Relaxed structures: I4/mmm Y2BiO2(001) on Pnma SrSnO3(010)

2 cells of Y2BiO2(001) on 1 of SrSnO3(010), with [110] along [001]; the film is strained by +4.9% and +4.9% in the plane and −3.2% along its normal. The learned potential PET-MAD placed the film on the substrate, for up to three pairs of terminations. DFT then relaxed up to 6 Å on each side of the interface, with the rest of the substrate held and the rest of the film rigid, and the same atoms of each slab alone.

The interface (4 Bi, 38 O, 10 Sn, 10 Sr and 8 Y atoms), relaxed in r2SCAN+rVV10:
70
Lattice="5.7181 0 0 0 5.7189 0 0 0 44.8" pbc="T T F"
O 0.296 0.087 6.837
O 2.564 2.946 6.838
Sr 0.093 2.667 7.012
Sr 2.773 5.524 7.013
O 4.036 1.17 8.637
O 4.541 4.031 8.633
Sn 5.71 5.705 8.849
Sn 2.87 2.846 8.851
O 1.186 1.665 9.13
O 1.673 4.523 9.128
Sr 2.837 0.162 10.907
O 3.232 2.777 10.88
Sr 0.023 3.024 10.907
O 5.347 5.635 10.879
O 1.242 1.615 12.619
O 1.617 4.475 12.619
Sn 0 0 12.901
Sn 2.859 2.859 12.901
O 4.101 1.244 13.183
O 4.476 4.103 13.183
O 0.38 0.071 14.921
Sr 5.689 2.712 14.921
O 2.479 2.93 14.921
Sr 2.888 5.571 14.921
O 4.101 1.244 16.659
O 4.476 4.103 16.659
Sn 0 0 16.942
Sn 2.859 2.859 16.942
O 1.242 1.615 17.224
O 1.617 4.475 17.224
Sr 2.83 0.148 18.962
O 3.24 2.789 18.962
Sr 0.029 3.007 18.962
O 5.338 5.648 18.962
O 1.25 1.62 20.708
O 1.612 4.463 20.727
Sn 5.708 0.006 20.951
Sn 2.871 2.857 21.004
O 4.094 1.238 21.259
O 4.476 4.109 21.26
O 0.361 0.101 22.938
Sr 0.04 2.729 22.975
Sr 2.844 5.549 22.972
O 2.562 2.932 23.084
Sn 5.667 0.003 24.898
O 4.757 3.923 24.887
O 3.85 0.844 24.954
Sn 2.894 2.877 25.205
O 0.835 1.737 25.297
O 1.621 4.741 25.393
Y 2.809 0.239 27.042
Y 0.13 3.078 27.028
O 4.347 4.567 27.935
O 4.383 1.661 28.014
O 1.482 1.637 28.162
O 1.459 4.512 28.164
Y 2.962 3.093 29.044
Y 0.009 0.229 29.123
Bi 2.902 0.23 31.348
Bi 0.043 3.09 31.348
Y 0.038 0.23 33.502
Y 2.897 3.089 33.502
O 1.469 1.66 34.514
O 4.327 1.659 34.516
O 1.468 4.519 34.516
O 4.329 4.519 34.514
Y 2.898 0.229 35.533
Y 0.039 3.089 35.533
Bi 0.03 0.239 37.956
Bi 2.889 3.099 37.956

The strained slab of I4/mmm Y2BiO2(001) alone (4 Bi, 8 O and 8 Y atoms), relaxed in r2SCAN+rVV10:
20
Lattice="5.7181 0 0 0 5.7189 0 0 0 24" pbc="T T F"
Y 2.873 0.223 6.761
Y 0.014 3.083 6.761
O 1.444 1.653 7.534
O 4.303 1.653 7.533
O 1.444 4.512 7.533
O 4.303 4.513 7.534
Y 0.015 0.223 8.731
Y 2.874 3.082 8.731
Bi 2.871 0.223 10.667
Bi 0.012 3.083 10.667
Y 0.006 0.223 12.82
Y 2.865 3.082 12.82
O 1.438 1.653 13.832
O 4.296 1.652 13.834
O 1.437 4.511 13.834
O 4.297 4.512 13.832
Y 2.866 0.222 14.851
Y 0.007 3.081 14.851
Bi 5.717 0.232 17.275
Bi 2.858 3.091 17.275

The interface (4 Bi, 38 O, 10 Sn, 10 Sr and 8 Y atoms), relaxed in r2SCAN+rVV10:
70
Lattice="5.7181 0 0 0 5.7189 0 0 0 44.8" pbc="T T F"
O 1.209 1.628 6.817
O 1.644 4.476 6.832
Sn 2.815 2.835 7.076
Sn 0.05 5.699 7.083
O 4.165 1.298 7.275
O 4.42 4.159 7.275
Sr 5.684 2.725 9.003
Sr 2.896 5.584 9
O 0.364 0.062 9.075
O 2.497 2.914 9.072
O 4.093 1.234 10.794
O 4.482 4.096 10.791
Sn 2.861 2.86 11.087
Sn 5.717 5.718 11.087
O 1.242 1.615 11.362
O 1.617 4.475 11.362
Sr 2.83 0.148 13.1
O 3.24 2.789 13.1
Sr 0.029 3.007 13.1
O 5.338 5.648 13.1
O 1.242 1.615 14.839
O 1.617 4.475 14.839
Sn 0 0 15.121
Sn 2.859 2.859 15.121
O 4.101 1.244 15.403
O 4.476 4.103 15.403
O 0.38 0.071 17.141
Sr 5.689 2.712 17.141
O 2.479 2.93 17.141
Sr 2.888 5.571 17.141
O 4.101 1.244 18.879
O 4.476 4.103 18.879
Sn 0 0 19.161
Sn 2.859 2.859 19.161
O 1.242 1.615 19.443
O 1.617 4.475 19.443
Sr 2.833 0.148 21.106
Sr 0.027 3.007 21.106
O 3.225 2.791 21.218
O 5.353 5.651 21.217
O 1.206 1.68 23.069
O 1.654 4.539 23.069
Sn 5.701 0.018 23.236
Sn 2.877 2.878 23.236
O 4.107 1.274 23.57
O 4.471 4.133 23.571
Sr 0.059 2.744 25.06
Sr 2.8 5.604 25.06
O 0.278 0.079 25.377
O 2.582 2.938 25.377
Y 2.828 2.843 27.584
Y 0.031 5.702 27.584
O 4.295 1.419 28.213
O 4.283 4.279 28.213
O 1.432 1.411 28.331
O 1.427 4.27 28.33
Y 5.703 2.842 29.547
Y 2.875 5.702 29.547
Bi 2.859 2.842 31.384
Bi 0 5.702 31.384
Y 5.712 2.842 33.538
Y 2.853 5.701 33.538
O 4.285 1.412 34.549
O 1.426 4.272 34.549
O 1.424 1.412 34.552
O 4.283 4.271 34.552
Y 2.854 2.841 35.569
Y 5.713 5.7 35.569
Bi 5.705 2.851 37.992
Bi 2.846 5.711 37.992
